Relaxed structures from a DFT study of these cases:
- an O vacancy with added H near the interface of amorphous HfO2 on amorphous In2O3
- an O vacancy near the interface of amorphous HfO2 on amorphous In2O3

They can include metastable forms and reference structures, such as a clean host or a free molecule. Learned potentials proposed many of the starting structures, and made any amorphous part.

A periodic cell (HHf40In52O157, charge +2, net moment 1 μB), relaxed in r2SCAN:
250
Lattice="11 0 0 0 11 0 0 0 26.2338" pbc="T T T"
Hf 7.71 8.113 0.223
Hf 5.535 5.48 0.321
O 9.512 7.149 0.28
O 5.812 9.458 0.259
O 10.986 4.565 0.418
O 3.855 6.454 0.536
In 9.823 0.223 0.641
O 1.048 0.829 0.554
O 7.719 0.855 0.74
In 1.776 5.716 0.657
O 2.72 3.689 0.981
O 2.787 9.691 1.093
In 5.719 0.342 1.394
In 0.765 2.89 1.372
In 4.286 8.292 1.441
O 3.779 1.284 1.587
O 6.464 7.181 1.63
O 8.643 9.331 1.666
O 9.89 1.999 1.869
In 10.705 8.344 1.895
In 7.919 2.881 2.044
O 5.583 4.598 2.088
O 1.526 7.329 2.102
In 2.12 0.167 2.434
O 6.098 2.022 2.64
In 4.18 3.077 2.696
O 1.036 4.845 2.889
O 8.258 4.745 3.024
O 0.17 10.234 3.033
O 5.592 10.178 3.233
O 1.378 1.993 3.262
In 7.446 9.192 3.325
In 6.497 5.934 3.435
O 4.224 7.53 3.437
In 10.148 5.374 3.61
In 2.342 6.49 3.835
O 10.069 7.505 3.777
In 10.294 1.47 3.888
O 8.249 2.015 4.106
O 3.516 4.517 4.177
O 7.15 7.575 4.491
O 2.654 10.577 4.488
In 6.338 0.97 4.572
In 1.574 3.652 4.635
O 4.358 1.99 4.661
O 10.432 3.467 4.726
In 4.22 9.076 4.884
O 7.856 10.433 4.939
In 0.756 9.612 4.984
O 6.419 4.994 5.395
O 2.216 8.101 5.386
In 8.307 3.612 5.505
O 1.308 5.62 5.607
In 8.944 7.574 5.644
O 10.724 0.524 5.677
O 9.231 5.538 5.694
In 4.798 3.701 5.815
In 3.186 0.893 6.116
O 5.064 10.673 6.204
O 6.694 2.395 6.256
O 1.865 2.631 6.425
O 10.346 8.972 6.475
In 8.966 10.661 6.63
O 4.6 7.896 6.71
In 10.777 5.042 7.037
In 6.045 6.318 7.087
In 2.651 6.818 7.07
O 4.192 5.195 7.233
O 7.539 7.895 7.177
O 9.657 3.182 7.409
In 0.333 1.684 7.486
O 4.183 2.309 7.543
O 1.885 10.958 7.646
In 6.002 1.378 7.924
In 5.756 9.334 7.882
O 7.421 10.786 8.112
O 1.604 5.254 8.205
O 10.141 6.657 8.269
O 10.114 0.206 8.36
In 3.008 3.766 8.5
In 0.313 9.396 8.458
O 7.272 5.195 8.604
O 1.794 7.937 8.902
In 8.251 7.2 9.071
O 4.78 10.918 9.128
O 6.02 7.755 9.241
O 1.536 2.346 9.297
In 8.646 3.495 9.289
In 2.744 0.58 9.533
O 6.645 2.407 9.654
O 9.562 8.911 9.69
In 0.602 6.192 9.779
O 10.365 4.501 9.876
In 8.708 10.866 9.996
O 4.04 4.339 10.2
In 6.049 4.544 10.234
O 1.202 10.362 10.467
O 9.405 1.841 10.611
In 5.68 0.797 10.953
In 0.393 3.13 10.968
In 2.191 8.614 11.019
O 6.958 10.064 11.05
O 7.969 7.194 11.237
O 7.854 4.296 11.297
In 5.884 8.062 11.302
O 3.688 1.14 11.351
O 1.647 4.999 11.477
O 0.503 7.395 11.555
O 3.787 7.608 11.602
O 5.786 5.938 11.844
In 9.621 8.252 11.776
In 3.697 5.486 12.012
O 9.438 10.273 12.204
In 8.353 2.625 12.368
O 1.141 1.904 12.473
In 0.357 10.988 12.461
O 6.784 1.266 12.618
O 10.248 3.788 12.817
In 7.687 5.773 12.904
In 3.153 2.3 13.023
In 0.282 5.578 13.027
O 1.91 9.563 13.037
O 4.555 3.746 13.089
O 5.871 8.882 13.313
In 7.473 10.363 13.3
O 9.56 6.923 13.501
H 1.563 8.877 13.648
O 9.234 1.682 13.976
O 7.314 3.835 14.198
O 1.603 3.97 14.188
O 3.948 6.046 14.195
O 0.481 0.538 14.546
Hf 0.099 2.587 14.478
O 3.674 1.152 14.648
O 6.537 6.33 14.659
Hf 5.384 4.383 14.831
Hf 4.83 7.97 14.803
O 0.684 6.36 14.908
O 8.729 9.147 14.867
In 2.23 10.668 15.089
O 7.016 0.347 15.199
Hf 10.285 7.87 15.365
O 1.101 8.807 15.404
Hf 8.011 2.282 15.512
Hf 2.408 5.449 15.527
O 4.026 9.747 15.591
O 9.786 3.61 15.692
O 3.606 3.827 15.916
Hf 5.051 0.636 16.105
O 5.939 2.612 16.113
O 6.085 8.385 16.202
O 9.171 6.426 16.334
O 3.281 7.22 16.294
O 9.227 0.911 16.539
O 0.981 2.191 16.463
Hf 8.187 10.168 16.587
Hf 7.142 6.818 16.657
O 5.71 5.31 16.762
O 10.208 9.538 17.059
Hf 2.072 8.445 17.232
Hf 9.401 4.634 17.341
O 1.754 4.949 17.37
O 1.742 10.487 17.381
Hf 0.055 0.686 17.465
O 8.035 3.162 17.459
O 6.277 10.708 17.518
O 3.797 1.079 17.602
Hf 2.595 3.019 17.591
O 8.013 8.368 17.771
O 0.528 7.368 17.944
Hf 6.26 3.93 18.033
O 7.666 5.534 18.33
O 4.41 3.38 18.507
O 10.646 4.356 18.786
O 8.488 10.397 18.824
O 1.514 1.534 18.922
Hf 9.957 8.558 18.912
O 2.93 8.987 19.03
O 10.092 1.535 19.051
Hf 6.611 9.565 19.101
O 5.879 7.692 19.189
Hf 2.978 0.064 19.291
Hf 1.249 5.746 19.343
O 3.128 6.305 19.548
O 2.159 3.791 19.595
O 8.947 7.223 19.967
O 4.891 10.298 20.025
Hf 0.275 2.859 20.144
O 6.094 4.405 20.11
O 10.582 9.93 20.205
Hf 7.093 6.343 20.307
Hf 8.932 0.578 20.448
Hf 4.03 7.776 20.397
Hf 4.122 3.542 20.502
O 0.422 7.421 20.479
O 3.816 1.546 20.624
O 7.184 1.728 20.582
O 7.218 10.153 21.031
O 0.328 4.864 21.136
O 1.971 10.7 21.184
O 9.601 2.431 21.349
O 8.458 5.049 21.262
Hf 5.639 0.636 21.548
O 5.428 6.787 21.477
Hf 0.888 9.044 21.701
Hf 7.434 3.427 21.831
Hf 9.895 6.477 21.828
O 3.219 4.62 21.924
O 1.14 2.405 21.966
O 2.774 8.038 21.957
O 7.794 7.486 22.071
O 5.362 2.746 22.165
O 9.325 0.066 22.375
O 10.015 8.476 22.593
O 4.24 10.888 22.746
Hf 2.462 0.994 22.837
Hf 8.053 9.5 22.886
Hf 1.342 4.398 22.986
O 6.417 4.796 23.072
O 0.717 6.449 23.081
Hf 10.226 1.733 23.301
Hf 6.402 6.807 23.412
O 6.773 0.288 23.468
O 8.207 2.761 23.519
Hf 4.424 4.341 23.587
O 6.15 8.826 23.638
O 0.81 0.545 23.829
O 2.993 2.768 23.801
O 1.153 8.999 23.793
O 9.318 6.222 23.908
O 10.783 3.601 23.98
O 4.516 6.397 23.952
Hf 2.593 7.265 23.969
O 2.498 5.181 24.45
Hf 5.011 10.271 24.562
Hf 10.466 7.849 24.677
O 8.58 8.968 24.789
O 3.134 0.408 24.879
O 3.502 8.88 24.885
O 9.347 1.073 25.012
Hf 7.425 1.747 25.11
In 9.425 4.684 25.317
O 6.885 6.52 25.406
O 4.999 3.868 25.481
Hf 1.777 10.066 25.548
O 5.485 1.106 25.57
O 1.253 7.295 25.574
In 3.548 2.235 25.871
O 7.854 3.557 26.173
O 10.872 9.479 26.229

A periodic cell (HHf40In52O157, charge +3), relaxed in r2SCAN:
250
Lattice="11 0 0 0 11 0 0 0 26.2338" pbc="T T T"
O 10.873 9.486 0.002
Hf 7.714 8.118 0.219
Hf 5.562 5.464 0.326
O 9.515 7.154 0.284
O 5.812 9.458 0.277
O 10.989 4.573 0.427
O 3.878 6.436 0.541
In 9.825 0.23 0.641
O 1.05 0.834 0.566
In 1.794 5.71 0.611
O 7.718 0.872 0.753
O 2.723 3.688 0.991
O 2.783 9.686 1.103
In 5.718 0.341 1.402
In 0.768 2.897 1.381
In 4.281 8.283 1.423
O 3.781 1.282 1.597
O 6.489 7.174 1.644
O 8.646 9.336 1.671
O 9.896 2.002 1.88
In 10.709 8.335 1.885
In 7.919 2.862 2.047
O 5.595 4.589 2.1
O 1.524 7.304 2.09
In 2.12 0.165 2.435
O 6.097 2.016 2.662
In 4.181 3.074 2.7
O 1.032 4.829 2.909
O 0.177 10.222 3.042
O 8.253 4.699 3.102
O 1.383 1.987 3.276
In 7.444 9.176 3.319
O 5.597 10.18 3.257
In 6.493 5.93 3.442
O 4.222 7.53 3.43
In 10.154 5.371 3.621
In 2.345 6.476 3.82
O 10.07 7.502 3.781
In 10.306 1.463 3.894
O 8.258 1.973 4.117
O 3.518 4.513 4.184
O 7.147 7.568 4.499
O 2.655 10.57 4.501
In 6.341 0.952 4.577
In 1.575 3.646 4.645
O 4.352 1.984 4.673
O 10.433 3.457 4.75
In 4.221 9.07 4.879
In 0.757 9.595 4.981
O 7.85 10.395 4.96
O 6.41 4.997 5.407
O 2.218 8.089 5.38
In 8.297 3.616 5.464
O 1.306 5.617 5.613
In 8.942 7.571 5.644
O 10.734 0.514 5.684
O 9.23 5.537 5.705
In 4.799 3.693 5.817
In 3.183 0.889 6.119
O 5.065 10.668 6.214
O 6.693 2.394 6.25
O 1.864 2.631 6.439
O 10.353 8.965 6.48
In 8.973 10.66 6.628
O 4.597 7.891 6.71
In 10.77 5.027 7.04
In 6.041 6.315 7.094
In 2.645 6.806 7.06
O 4.188 5.189 7.234
O 7.54 7.888 7.179
O 9.656 3.169 7.417
In 0.33 1.681 7.489
O 4.18 2.299 7.552
O 1.889 10.956 7.652
In 6.002 1.371 7.915
In 5.763 9.33 7.874
O 7.426 10.786 8.107
O 1.602 5.251 8.205
O 10.138 6.648 8.27
O 10.117 0.198 8.36
In 3.003 3.762 8.497
In 0.313 9.392 8.463
O 7.263 5.191 8.605
O 1.787 7.934 8.893
In 8.251 7.193 9.07
O 4.784 10.91 9.126
O 6.019 7.755 9.234
O 1.534 2.342 9.297
In 8.642 3.488 9.289
In 2.749 0.583 9.529
O 6.645 2.398 9.642
O 9.563 8.905 9.686
In 0.599 6.186 9.777
O 10.366 4.491 9.861
In 8.713 10.86 9.998
O 4.036 4.33 10.196
In 6.043 4.534 10.237
O 1.212 10.356 10.458
O 9.399 1.835 10.604
In 5.684 0.785 10.947
In 0.391 3.132 10.968
In 2.18 8.606 11.026
O 6.968 10.058 11.038
O 7.967 7.186 11.227
O 3.694 1.138 11.339
O 7.854 4.288 11.284
In 5.884 8.053 11.295
O 1.641 5.005 11.47
O 0.492 7.393 11.54
O 3.785 7.597 11.558
O 5.785 5.933 11.837
In 9.612 8.246 11.78
In 3.693 5.483 12.012
O 9.45 10.271 12.185
In 8.352 2.625 12.37
O 1.148 1.899 12.457
In 0.364 10.985 12.464
O 6.789 1.256 12.605
O 10.247 3.784 12.804
In 7.684 5.765 12.904
In 3.155 2.294 13.02
In 0.278 5.574 13.033
O 1.902 9.553 13.028
O 4.552 3.744 13.079
O 5.863 8.883 13.293
In 7.477 10.36 13.302
O 9.554 6.915 13.491
H 1.564 8.883 13.664
O 9.235 1.678 13.971
O 7.313 3.832 14.18
O 1.595 3.974 14.18
O 3.941 6.051 14.18
O 0.485 0.539 14.532
Hf 0.096 2.586 14.479
O 3.675 1.146 14.639
O 6.53 6.327 14.651
Hf 5.381 4.383 14.828
Hf 4.83 7.977 14.8
O 8.738 9.157 14.843
O 0.683 6.371 14.904
In 2.226 10.68 15.112
O 7.013 0.348 15.19
Hf 10.29 7.883 15.372
O 1.112 8.812 15.4
Hf 8.011 2.281 15.513
Hf 2.407 5.453 15.525
O 4.024 9.746 15.595
O 9.783 3.611 15.686
O 3.603 3.83 15.907
Hf 5.051 0.64 16.106
O 5.939 2.615 16.103
O 6.112 8.404 16.17
O 9.168 6.431 16.327
O 3.293 7.218 16.291
O 9.223 0.908 16.537
O 0.975 2.185 16.459
Hf 8.179 10.163 16.58
Hf 7.143 6.822 16.654
O 5.712 5.312 16.755
O 10.197 9.523 17.04
Hf 2.085 8.446 17.234
Hf 9.4 4.639 17.338
O 1.75 4.95 17.364
O 1.73 10.486 17.385
Hf 0.046 0.691 17.475
O 8.032 3.167 17.454
O 6.277 10.714 17.516
O 3.789 1.083 17.593
Hf 2.591 3.023 17.592
O 8.007 8.37 17.771
O 0.534 7.375 17.938
Hf 6.259 3.936 18.035
O 7.667 5.539 18.327
O 4.407 3.386 18.503
O 10.642 4.365 18.786
O 8.493 10.401 18.82
O 1.51 1.543 18.921
Hf 9.956 8.562 18.909
O 2.939 8.996 19.027
O 10.085 1.548 19.053
Hf 6.611 9.576 19.105
O 5.877 7.704 19.186
Hf 2.977 0.074 19.297
Hf 1.246 5.752 19.341
O 3.127 6.307 19.542
O 2.156 3.799 19.596
O 8.946 7.231 19.967
O 4.894 10.318 20.022
Hf 0.271 2.868 20.149
O 6.091 4.413 20.107
O 10.588 9.938 20.194
Hf 7.093 6.351 20.303
Hf 8.928 0.586 20.45
Hf 4.029 7.776 20.392
Hf 4.118 3.555 20.501
O 0.42 7.426 20.475
O 3.815 1.559 20.623
O 7.183 1.738 20.585
O 7.219 10.163 21.034
O 0.325 4.87 21.139
O 1.972 10.711 21.185
O 8.454 5.058 21.263
O 9.597 2.439 21.355
Hf 5.636 0.649 21.547
O 5.429 6.792 21.474
Hf 0.887 9.053 21.694
Hf 7.433 3.436 21.836
Hf 9.894 6.484 21.827
O 3.215 4.628 21.931
O 1.136 2.412 21.972
O 2.773 8.047 21.95
O 7.793 7.495 22.073
O 5.359 2.759 22.166
O 9.328 0.072 22.375
O 10.016 8.482 22.591
Hf 2.458 1.002 22.843
O 4.24 10.899 22.751
Hf 8.054 9.507 22.888
Hf 1.34 4.405 22.991
O 6.417 4.802 23.081
O 0.719 6.458 23.082
Hf 10.225 1.74 23.304
Hf 6.396 6.815 23.408
O 6.774 0.3 23.476
O 8.206 2.776 23.529
Hf 4.425 4.345 23.588
O 6.155 8.834 23.649
O 0.807 0.555 23.84
O 2.991 2.775 23.808
O 1.155 9.012 23.787
O 9.324 6.228 23.912
O 4.509 6.402 23.94
O 10.784 3.607 23.989
Hf 2.595 7.277 23.957
O 2.489 5.191 24.467
Hf 5.012 10.28 24.561
Hf 10.468 7.856 24.671
O 8.588 8.977 24.792
O 3.133 0.41 24.886
O 3.506 8.883 24.89
O 9.341 1.082 25.018
Hf 7.421 1.755 25.111
In 9.427 4.687 25.319
O 6.882 6.531 25.407
O 5 3.865 25.484
Hf 1.777 10.063 25.548
O 5.485 1.107 25.582
O 1.262 7.321 25.573
In 3.546 2.236 25.875
O 7.846 3.576 26.191

A periodic cell (HHf40In52O157, charge +3), relaxed in r2SCAN:
250
Lattice="11 0 0 0 11 0 0 0 26.2338" pbc="T T T"
O 10.889 9.486 -0.002
Hf 7.707 8.144 0.229
O 5.828 9.484 0.24
Hf 5.459 5.528 0.273
O 9.515 7.177 0.307
O 10.946 4.58 0.449
O 1.065 0.841 0.525
In 9.819 0.214 0.632
O 3.793 6.507 0.558
O 7.723 0.855 0.735
In 1.731 5.74 0.755
O 2.703 3.705 0.969
O 2.802 9.723 1.087
In 0.761 2.875 1.318
In 5.716 0.366 1.368
In 4.296 8.329 1.463
O 3.782 1.309 1.567
O 6.424 7.271 1.665
O 8.646 9.355 1.68
O 9.898 1.993 1.845
In 10.691 8.377 1.907
In 7.929 2.877 2.013
O 5.55 4.65 2.046
O 1.514 7.401 2.155
In 2.127 0.186 2.421
O 6.094 2.056 2.618
In 4.174 3.109 2.665
O 1.044 4.906 2.887
O 0.166 10.272 3.045
O 8.229 4.726 3.058
O 1.383 2.019 3.236
O 5.578 10.197 3.212
In 7.412 9.175 3.312
In 6.465 5.95 3.415
O 4.208 7.551 3.464
In 10.131 5.39 3.581
O 10.037 7.512 3.772
In 10.307 1.469 3.859
In 2.329 6.529 3.866
O 8.258 1.992 4.076
O 3.51 4.533 4.168
In 6.335 0.978 4.531
O 7.132 7.571 4.499
O 2.65 10.589 4.474
O 4.35 2.004 4.632
In 1.567 3.674 4.613
O 10.429 3.48 4.685
In 4.207 9.094 4.896
O 7.828 10.418 4.935
In 0.755 9.638 4.994
In 8.294 3.626 5.435
O 6.399 5.007 5.379
O 2.202 8.131 5.422
O 1.306 5.634 5.614
In 8.933 7.572 5.637
O 10.713 0.537 5.663
O 9.226 5.537 5.684
In 4.784 3.714 5.792
In 3.177 0.919 6.081
O 6.692 2.405 6.209
O 5.062 10.689 6.187
O 1.846 2.65 6.41
O 10.335 8.976 6.466
In 8.958 10.666 6.604
O 4.592 7.903 6.709
In 10.765 5.035 7.026
In 6.033 6.32 7.071
In 2.637 6.831 7.095
O 4.182 5.202 7.232
O 7.53 7.891 7.172
O 9.653 3.174 7.386
In 0.322 1.681 7.469
O 4.179 2.318 7.506
O 1.877 10.96 7.581
In 5.993 1.365 7.853
In 5.762 9.326 7.863
O 7.416 10.784 8.091
O 1.591 5.237 8.197
O 10.102 0.197 8.335
O 10.123 6.649 8.258
In 2.991 3.75 8.479
In 0.296 9.376 8.465
O 7.258 5.189 8.585
O 1.775 7.921 8.892
In 8.235 7.189 9.063
O 4.775 10.908 9.064
O 6.004 7.743 9.221
O 1.528 2.323 9.284
In 8.64 3.484 9.265
In 2.719 0.529 9.473
O 6.648 2.393 9.585
O 9.535 8.9 9.683
O 10.362 4.482 9.849
In 0.596 6.188 9.761
In 8.709 10.855 9.976
O 4.025 4.28 10.194
In 6.028 4.527 10.2
O 1.151 10.348 10.368
O 9.399 1.824 10.596
In 5.697 0.781 10.864
In 0.391 3.123 10.96
O 6.942 10.041 11.014
In 2.116 8.649 11.14
O 7.936 7.186 11.22
O 3.701 1.094 11.252
O 7.83 4.271 11.264
In 5.841 8.04 11.278
O 1.631 4.984 11.463
O 0.438 7.359 11.527
O 3.742 7.583 11.54
O 5.757 5.917 11.814
In 9.581 8.244 11.778
In 3.668 5.479 11.986
O 9.402 10.27 12.193
In 8.352 2.617 12.356
In 0.308 0 12.484
O 6.765 1.268 12.548
O 1.152 1.913 12.499
O 10.233 3.777 12.784
In 3.21 2.232 12.899
In 7.657 5.749 12.871
In 0.252 5.585 13.01
O 1.81 9.648 12.959
O 4.508 3.749 13.074
O 5.822 8.872 13.289
In 7.41 10.363 13.261
O 9.495 6.879 13.489
O 9.248 1.675 13.964
O 7.289 3.813 14.174
O 1.486 4.082 14.229
O 3.942 6.032 14.191
O 3.735 1.135 14.543
Hf 0.1 2.594 14.481
O 0.522 0.548 14.644
O 6.527 6.329 14.634
Hf 5.354 4.369 14.821
O 0.755 6.575 14.784
Hf 4.814 7.933 14.793
O 8.629 9.105 14.814
In 2.322 10.574 14.758
H 1.556 8.157 14.933
O 7.013 0.358 15.151
Hf 10.193 7.889 15.348
Hf 8.008 2.272 15.503
Hf 2.377 5.464 15.523
O 1.174 8.841 15.516
O 4.017 9.746 15.588
O 9.761 3.618 15.678
O 3.583 3.848 15.906
Hf 5.015 0.641 16.095
O 5.928 2.61 16.109
O 3.227 7.261 16.244
O 9.21 6.433 16.329
O 5.982 8.306 16.265
O 9.235 0.884 16.526
O 0.974 2.265 16.473
Hf 7.14 6.798 16.621
Hf 8.161 10.17 16.555
O 5.703 5.298 16.747
O 10.138 9.398 16.93
Hf 9.399 4.619 17.348
Hf 0.108 0.728 17.421
O 1.708 4.981 17.355
O 6.28 10.707 17.45
O 3.723 1.073 17.544
O 8.034 3.147 17.459
Hf 2.204 8.448 17.452
Hf 2.586 3.052 17.603
O 1.623 10.378 17.667
O 7.949 8.354 17.768
Hf 6.255 3.914 18.025
O 0.599 7.421 18.053
O 7.664 5.539 18.296
O 4.417 3.332 18.519
O 10.632 4.356 18.803
O 8.501 10.388 18.781
O 1.54 1.601 18.901
Hf 9.923 8.576 18.876
O 10.129 1.505 19.032
O 3.184 8.999 19.128
Hf 6.588 9.62 19.098
Hf 2.988 0.104 19.34
O 5.874 7.768 19.348
Hf 1.216 5.752 19.378
O 3.119 6.307 19.491
O 2.164 3.835 19.6
O 9.025 7.167 19.927
O 4.985 10.618 19.907
Hf 0.288 2.855 20.146
O 6.111 4.412 20.083
O 10.524 9.883 20.243
Hf 7.13 6.344 20.288
Hf 8.957 0.561 20.435
Hf 4.12 3.569 20.512
Hf 4.042 7.634 20.514
O 7.221 1.744 20.574
O 0.486 7.397 20.582
O 3.696 1.611 20.747
O 7.231 10.163 21.018
O 0.327 4.858 21.156
O 1.963 10.669 21.161
O 9.62 2.417 21.332
O 8.464 5.056 21.274
O 5.46 6.64 21.537
Hf 5.666 0.693 21.552
Hf 0.875 9.037 21.745
Hf 7.467 3.424 21.834
O 3.237 4.668 21.921
Hf 9.909 6.476 21.851
O 1.133 2.405 21.973
O 7.808 7.505 22.02
O 2.782 7.988 22.036
O 5.392 2.769 22.141
O 9.334 0.065 22.371
O 10.018 8.469 22.628
O 4.266 10.849 22.704
Hf 2.509 1.001 22.798
Hf 8.057 9.502 22.879
Hf 1.351 4.392 23.004
O 6.473 4.748 23.15
O 0.653 6.402 23.175
Hf 10.257 1.713 23.288
Hf 6.517 6.757 23.443
O 6.789 0.272 23.46
O 8.246 2.733 23.504
Hf 4.451 4.359 23.588
O 6.169 8.787 23.63
O 0.843 0.508 23.785
O 3.013 2.776 23.776
O 1.16 8.957 23.832
O 9.211 6.231 23.911
O 10.802 3.582 24.005
Hf 2.623 7.25 24.048
O 4.611 6.383 24.067
O 2.543 5.178 24.432
Hf 5.034 10.257 24.539
Hf 10.467 7.829 24.707
O 3.161 0.414 24.839
O 8.578 8.97 24.794
O 3.516 8.886 24.906
O 9.371 1.049 25
Hf 7.449 1.731 25.095
In 9.42 4.668 25.296
O 5.498 1.111 25.541
O 4.983 3.869 25.492
O 6.911 6.519 25.468
Hf 1.788 10.092 25.529
O 1.248 7.263 25.614
In 3.552 2.241 25.85
O 7.878 3.524 26.154

A periodic cell (HHf40In52O157, charge +2, net moment 1 μB), relaxed in r2SCAN:
250
Lattice="11 0 0 0 11 0 0 0 26.2338" pbc="T T T"
Hf 7.697 8.137 0.243
O 5.811 9.476 0.232
Hf 5.48 5.535 0.307
O 9.504 7.171 0.304
O 10.945 4.574 0.434
O 1.053 0.847 0.517
O 3.798 6.504 0.524
In 9.811 0.216 0.642
O 7.717 0.842 0.721
In 1.73 5.733 0.757
O 2.695 3.706 0.959
O 2.792 9.734 1.068
In 0.751 2.882 1.335
In 5.71 0.362 1.371
In 4.272 8.326 1.455
O 3.772 1.312 1.56
O 6.418 7.225 1.631
O 8.646 9.358 1.669
O 9.883 1.995 1.851
In 10.703 8.383 1.922
In 7.919 2.902 2.029
O 5.54 4.646 2.067
O 1.534 7.399 2.139
In 2.12 0.189 2.423
O 6.092 2.051 2.603
In 4.169 3.105 2.676
O 1.03 4.896 2.872
O 8.216 4.766 3.019
O 0.171 10.267 3.046
O 1.37 2.02 3.237
O 5.594 10.194 3.198
In 7.452 9.218 3.333
In 6.445 5.973 3.436
O 4.233 7.535 3.439
In 10.118 5.389 3.576
O 10.021 7.506 3.751
In 10.287 1.478 3.876
In 2.335 6.53 3.862
O 8.245 2.038 4.073
O 3.498 4.547 4.165
O 2.676 10.594 4.446
In 6.334 0.993 4.539
O 7.136 7.603 4.492
O 4.354 2.03 4.622
In 1.564 3.675 4.619
O 10.425 3.489 4.698
In 4.224 9.089 4.879
O 7.868 10.47 4.927
In 0.785 9.665 5.021
O 6.391 5.033 5.392
O 2.22 8.129 5.385
In 8.286 3.636 5.474
O 1.3 5.644 5.598
In 8.934 7.575 5.638
O 10.711 0.538 5.665
O 9.218 5.542 5.672
In 4.774 3.738 5.804
In 3.195 0.925 6.067
O 6.685 2.427 6.205
O 5.091 10.71 6.152
O 1.846 2.643 6.408
O 10.35 8.957 6.467
In 8.979 10.646 6.628
O 4.606 7.918 6.68
In 10.766 5.015 6.998
In 6.019 6.336 7.105
In 2.626 6.809 7.082
O 7.541 7.904 7.185
O 4.171 5.211 7.259
O 9.658 3.171 7.415
In 0.338 1.662 7.489
O 4.195 2.336 7.492
O 1.891 10.955 7.509
In 5.765 9.338 7.848
In 6.013 1.383 7.85
O 7.426 10.791 8.093
O 1.559 5.135 8.178
O 10.106 6.571 8.286
O 10.127 0.172 8.356
In 2.986 3.709 8.508
In 0.336 9.317 8.471
O 7.268 5.188 8.603
O 1.775 7.8 8.809
O 4.782 10.933 9.026
In 8.245 7.181 9.068
O 5.951 7.715 9.192
O 1.535 2.269 9.342
In 8.674 3.505 9.304
In 2.728 0.46 9.442
O 6.649 2.415 9.592
O 9.544 8.879 9.693
In 0.63 6.13 9.752
O 10.377 4.452 10.004
In 8.713 10.842 9.975
O 4.017 4.262 10.223
In 6.021 4.526 10.192
O 1.244 10.226 10.237
O 9.392 1.818 10.655
In 5.69 0.818 10.837
In 0.382 3.007 11.047
O 6.858 10.044 10.966
O 7.916 7.216 11.221
In 5.793 8.053 11.234
O 3.68 1.002 11.282
O 7.806 4.285 11.311
In 2.033 8.724 11.346
O 1.655 4.903 11.537
O 0.449 7.3 11.519
O 5.716 5.94 11.791
O 3.68 7.675 11.794
In 9.61 8.223 11.775
In 3.654 5.481 12.008
O 9.24 10.224 12.178
In 8.35 2.634 12.406
O 6.758 1.277 12.542
O 1.074 1.818 12.717
In 7.656 5.795 12.84
In 3.179 2.195 12.866
O 10.233 3.77 12.883
In 0.247 5.595 13.01
In 10.814 0.114 13.094
O 4.469 3.725 13.11
O 1.33 9.673 13.106
In 7.323 10.344 13.212
O 5.899 8.786 13.265
O 9.514 6.88 13.506
O 9.356 1.574 13.958
O 7.283 3.7 14.188
O 3.985 6.016 14.237
O 1.482 4.146 14.309
O 3.635 1.153 14.567
Hf 0.157 2.692 14.609
O 6.569 6.24 14.633
In 2.31 10.515 14.742
Hf 5.366 4.331 14.822
O 0.823 6.645 14.764
Hf 4.848 7.917 14.753
O 8.742 9.136 14.81
O 7.012 0.337 15.125
O 0.529 0.554 15.101
H 1.64 8.136 15.157
Hf 10.257 7.896 15.398
O 4.114 9.753 15.385
Hf 7.991 2.219 15.533
Hf 2.418 5.52 15.556
O 9.686 3.616 15.664
O 1.269 8.836 15.729
O 3.597 3.875 15.952
Hf 4.985 0.625 16.063
O 5.917 2.572 16.133
O 6.088 8.323 16.166
O 9.218 6.417 16.317
O 3.275 7.309 16.304
Hf 8.139 10.129 16.545
O 9.194 0.862 16.566
O 0.914 2.421 16.596
Hf 7.163 6.775 16.611
O 5.711 5.286 16.764
O 10.126 9.425 16.96
Hf 0.144 0.68 17.367
Hf 9.376 4.61 17.353
O 1.689 5.023 17.358
O 6.236 10.672 17.411
O 3.649 1.012 17.481
O 8.016 3.127 17.468
Hf 2.577 3.104 17.62
Hf 2.233 8.309 17.677
O 7.953 8.332 17.777
O 1.532 10.252 17.934
Hf 6.241 3.891 18.037
O 0.471 7.37 18.044
O 7.673 5.521 18.302
O 4.431 3.234 18.56
O 10.606 4.338 18.805
O 8.446 10.393 18.789
O 1.58 1.642 18.91
Hf 9.891 8.594 18.892
O 10.165 1.454 19.026
Hf 6.543 9.66 19.105
O 2.927 6.616 19.235
O 3.386 9.098 19.161
Hf 2.997 0.146 19.358
Hf 1.117 5.757 19.379
O 5.871 7.793 19.359
O 2.186 3.92 19.6
O 9.021 7.158 19.937
O 5.043 10.809 19.871
Hf 0.291 2.836 20.134
O 6.09 4.427 20.075
Hf 7.125 6.354 20.282
O 10.443 9.881 20.306
Hf 8.961 0.559 20.433
Hf 4.125 3.546 20.541
Hf 4.012 7.635 20.506
O 7.232 1.769 20.596
O 0.466 7.429 20.587
O 3.633 1.631 20.834
O 7.206 10.172 21.039
O 0.297 4.866 21.153
O 1.937 10.669 21.163
O 9.633 2.415 21.319
O 8.455 5.064 21.275
O 5.435 6.634 21.503
Hf 5.688 0.718 21.588
Hf 7.468 3.441 21.849
Hf 0.839 9.062 21.764
O 3.247 4.73 21.883
Hf 9.89 6.488 21.868
O 1.134 2.424 21.964
O 7.789 7.508 22.02
O 2.766 8.001 22.013
O 5.397 2.784 22.153
O 9.308 0.087 22.39
O 9.993 8.477 22.652
O 4.267 10.841 22.696
Hf 2.516 1.01 22.785
Hf 8.047 9.514 22.887
Hf 1.344 4.401 22.989
O 6.457 4.773 23.143
O 0.662 6.416 23.151
Hf 10.255 1.724 23.289
Hf 6.479 6.782 23.434
O 6.789 0.287 23.483
O 8.247 2.75 23.51
Hf 4.436 4.388 23.594
O 6.147 8.809 23.61
O 3.013 2.799 23.748
O 0.836 0.516 23.768
O 1.143 8.966 23.839
O 9.225 6.23 23.914
O 10.799 3.602 23.989
O 4.573 6.42 24.014
Hf 2.596 7.26 24.043
O 2.535 5.183 24.417
Hf 5.02 10.264 24.548
Hf 10.451 7.838 24.725
O 3.154 0.439 24.825
O 8.553 8.973 24.802
O 3.494 8.904 24.893
O 9.38 1.077 25.01
Hf 7.446 1.739 25.109
In 9.412 4.671 25.301
O 6.895 6.529 25.438
O 5.489 1.123 25.545
O 4.98 3.894 25.485
Hf 1.774 10.12 25.526
O 1.23 7.246 25.608
In 3.555 2.258 25.848
O 7.86 3.537 26.158
O 10.882 9.486 26.228
